Relaxed structures: F-43m AlSb(110) on Pm-3m SrTiO3(110)

3 cells of AlSb(110) on 4 of SrTiO3(110), with [1-1-2] along [001]; the film is strained by +3.4% and +3.4% in the plane and −1.9% along its normal. The learned potential PET-MAD placed the film on the substrate, for up to three pairs of terminations. DFT then relaxed up to 6 Å on each side of the interface, with the rest of the substrate held and the rest of the film rigid, and the same atoms of each slab alone.

The interface (33 Al, 84 O, 33 Sb, 28 Sr and 28 Ti atoms), relaxed in r2SCAN+rVV10:
206
Lattice="7.804 0 0 0 11.0365 0 0 0 56" pbc="T T F"
O 1.954 4.438 7.031
O 5.856 4.438 7.031
O 1.954 9.956 7.031
O 5.856 9.956 7.031
O 0.002 2.602 7.937
O 3.904 2.602 7.937
O 0.002 8.12 7.937
O 3.904 8.12 7.937
Sr 0.002 0.075 8.113
Sr 3.904 0.075 8.113
Ti 1.952 3.034 8.06
Ti 5.854 3.034 8.06
Sr 0.002 5.593 8.113
Sr 3.904 5.593 8.113
Ti 1.952 8.552 8.06
Ti 5.854 8.552 8.06
O 1.952 1.203 9.35
O 5.854 1.203 9.35
O 1.952 6.721 9.35
O 5.854 6.721 9.35
O 1.951 3.964 9.61
O 5.853 3.964 9.61
O 1.951 9.482 9.61
O 5.853 9.482 9.61
Ti 1.953 0.065 10.837
Ti 5.855 0.065 10.837
O 0 5.502 10.845
O 3.902 5.502 10.845
Ti 1.953 5.583 10.837
Ti 5.855 5.583 10.837
O 0 11.02 10.845
O 3.902 11.02 10.845
Sr 0.001 2.793 10.883
Sr 3.903 2.793 10.883
Sr 0.001 8.312 10.883
Sr 3.903 8.312 10.883
O 1.951 1.38 12.23
O 5.853 1.38 12.23
O 1.951 4.139 12.23
O 5.853 4.139 12.23
O 1.951 6.898 12.23
O 5.853 6.898 12.23
O 1.951 9.657 12.23
O 5.853 9.657 12.23
Sr 0 0 13.61
Sr 3.902 0 13.61
O 0 2.759 13.61
Ti 1.951 2.759 13.61
O 3.902 2.759 13.61
Ti 5.853 2.759 13.61
Sr 0 5.518 13.61
Sr 3.902 5.518 13.61
O 0 8.277 13.61
Ti 1.951 8.277 13.61
O 3.902 8.277 13.61
Ti 5.853 8.277 13.61
O 1.951 1.38 14.989
O 5.853 1.38 14.989
O 1.951 4.139 14.989
O 5.853 4.139 14.989
O 1.951 6.898 14.989
O 5.853 6.898 14.989
O 1.951 9.657 14.989
O 5.853 9.657 14.989
O 0 0 16.369
Ti 1.951 0 16.369
O 3.902 0 16.369
Ti 5.853 0 16.369
Sr 0 2.759 16.369
Sr 3.902 2.759 16.369
O 0 5.518 16.369
Ti 1.951 5.518 16.369
O 3.902 5.518 16.369
Ti 5.853 5.518 16.369
Sr 0 8.277 16.369
Sr 3.902 8.277 16.369
O 1.951 1.38 17.748
O 5.853 1.38 17.748
O 1.951 4.139 17.748
O 5.853 4.139 17.748
O 1.951 6.898 17.748
O 5.853 6.898 17.748
O 1.951 9.657 17.748
O 5.853 9.657 17.748
Sr 0 0 19.128
Sr 3.902 0 19.128
O 0 2.759 19.128
Ti 1.951 2.759 19.128
O 3.902 2.759 19.128
Ti 5.853 2.759 19.128
Sr 0 5.518 19.128
Sr 3.902 5.518 19.128
O 0 8.277 19.128
Ti 1.951 8.277 19.128
O 3.902 8.277 19.128
Ti 5.853 8.277 19.128
O 1.958 4.159 20.517
O 5.874 9.699 20.474
O 1.972 1.399 20.57
O 5.84 1.417 20.564
O 5.837 4.153 20.604
O 1.913 6.899 20.565
O 5.894 6.94 20.64
O 1.951 9.635 20.562
Sr 3.918 2.743 21.819
Sr 7.789 2.756 21.842
Ti 1.938 5.503 21.834
Ti 5.844 11.03 21.82
O 0.009 0.035 21.881
Ti 5.852 5.553 21.939
Sr 3.899 8.282 21.858
Sr 7.802 8.27 21.857
Ti 1.95 11.032 21.87
O 3.918 10.977 21.888
O 0.001 5.431 22.038
O 3.901 5.6 21.969
O 2.136 4.046 23.229
O 5.891 9.545 23.157
O 2.086 1.277 23.366
O 5.845 1.291 23.402
O 1.868 6.825 23.374
O 1.886 9.655 23.389
O 5.752 4.141 23.485
O 5.872 6.816 23.546
O 0.116 2.604 24.449
Sr 7.742 10.987 24.415
Ti 1.957 2.81 24.516
Sr 3.879 11.004 24.479
Ti 5.821 2.77 24.643
Ti 1.897 8.146 24.593
O 3.857 8.329 24.594
Ti 5.819 8.408 24.618
Sr 3.822 5.56 24.651
O 7.772 8.324 24.77
O 3.987 2.514 24.893
Sr 7.787 5.516 24.889
O 5.712 10.118 25.732
O 2.054 4.114 25.884
O 2.01 7.011 26.109
O 6.4 3.539 26.285
Sb 5.363 7.297 27.468
Al 5.877 9.992 27.464
Sb 0.395 0.387 27.581
Al 7.351 2.969 27.652
Al 2.671 6.812 27.715
Sb 2.095 4.132 27.936
Sb 4.139 0.139 29.428
Al 3.886 2.852 29.587
Al 6.567 6.621 29.708
Sb 1.274 7.75 29.745
Al 1.529 10.452 29.737
Sb 6.329 3.93 29.858
Sb 2.574 3.918 31.726
Al 5.296 10.373 31.737
Sb 0.069 0.265 31.809
Al 0.034 2.956 31.823
Al 2.665 6.679 31.775
Sb 5.226 7.637 31.791
Sb 3.933 0.257 33.914
Al 3.968 2.992 33.914
Sb 6.534 3.936 33.914
Al 6.57 6.671 33.914
Sb 1.332 7.615 33.914
Al 1.367 10.35 33.914
Sb 0.031 0.257 36.052
Al 0.066 2.992 36.052
Sb 2.632 3.936 36.052
Al 2.668 6.671 36.052
Sb 5.234 7.615 36.052
Al 5.269 10.35 36.052
Sb 3.933 0.257 38.191
Al 3.968 2.992 38.19
Sb 6.534 3.936 38.191
Al 6.57 6.671 38.19
Sb 1.332 7.615 38.191
Al 1.367 10.35 38.19
Sb 0.031 0.257 40.329
Al 0.066 2.992 40.328
Sb 2.632 3.936 40.329
Al 2.668 6.671 40.328
Sb 5.234 7.615 40.329
Al 5.269 10.35 40.328
Sb 3.933 0.257 42.467
Al 3.968 2.992 42.467
Sb 6.534 3.936 42.467
Al 6.57 6.671 42.467
Sb 1.332 7.615 42.467
Al 1.367 10.35 42.467
Sb 0.045 0.25 44.608
Al 0.074 2.988 44.6
Sb 2.646 3.929 44.608
Al 2.675 6.667 44.6
Sb 5.247 7.608 44.608
Al 5.276 10.346 44.6
Sb 3.895 0.282 46.722
Sb 6.496 3.96 46.722
Sb 1.293 7.639 46.722
Al 3.939 3.01 46.804
Al 6.54 6.689 46.804
Al 1.337 10.368 46.804
Al 0.424 2.722 48.294
Al 3.026 6.401 48.294
Al 5.627 10.08 48.294
Sb 0.137 0.167 49.047
Sb 2.738 3.846 49.047
Sb 5.34 7.525 49.047

The strained slab of F-43m AlSb(110) alone (33 Al and 33 Sb atoms), relaxed in r2SCAN+rVV10:
66
Lattice="7.804 0 0 0 11.0365 0 0 0 35.84" pbc="T T F"
Sb 0.146 0.173 7.063
Sb 2.748 3.852 7.063
Sb 5.349 7.531 7.064
Al 0.434 2.728 7.817
Al 3.035 6.407 7.817
Al 5.636 10.086 7.817
Al 3.948 3.017 9.306
Al 6.55 6.695 9.306
Al 1.347 10.374 9.306
Sb 3.904 0.289 9.389
Sb 6.505 3.966 9.389
Sb 1.303 7.645 9.39
Sb 0.054 0.257 11.502
Al 0.083 2.994 11.51
Sb 2.655 3.936 11.502
Al 2.685 6.673 11.51
Sb 5.257 7.615 11.502
Al 5.285 10.352 11.511
Sb 3.943 0.263 13.644
Al 3.978 2.998 13.643
Sb 6.544 3.942 13.644
Al 6.58 6.677 13.643
Sb 1.342 7.621 13.644
Al 1.377 10.356 13.643
Sb 0.041 0.263 15.782
Al 0.076 2.998 15.782
Sb 2.642 3.942 15.782
Al 2.678 6.677 15.782
Sb 5.244 7.621 15.782
Al 5.279 10.356 15.782
Sb 3.943 0.263 17.92
Al 3.978 2.998 17.92
Sb 6.544 3.942 17.92
Al 6.58 6.677 17.92
Sb 1.342 7.621 17.92
Al 1.377 10.356 17.92
Sb 0.041 0.263 20.058
Al 0.076 2.998 20.058
Sb 2.642 3.942 20.058
Al 2.678 6.677 20.058
Sb 5.244 7.621 20.058
Al 5.279 10.356 20.058
Sb 3.943 0.263 22.197
Al 3.978 2.998 22.196
Sb 6.544 3.942 22.197
Al 6.58 6.677 22.196
Sb 1.342 7.621 22.197
Al 1.377 10.356 22.196
Sb 0.055 0.256 24.337
Al 0.084 2.994 24.33
Sb 2.656 3.935 24.337
Al 2.685 6.673 24.33
Sb 5.257 7.614 24.337
Al 5.286 10.352 24.33
Sb 3.905 0.288 26.451
Al 3.949 3.016 26.534
Sb 6.506 3.966 26.451
Al 6.55 6.695 26.534
Sb 1.303 7.645 26.451
Al 1.347 10.374 26.534
Al 0.434 2.728 28.024
Al 3.035 6.407 28.024
Al 5.637 10.086 28.024
Sb 0.147 0.173 28.777
Sb 2.748 3.852 28.777
Sb 5.35 7.531 28.777
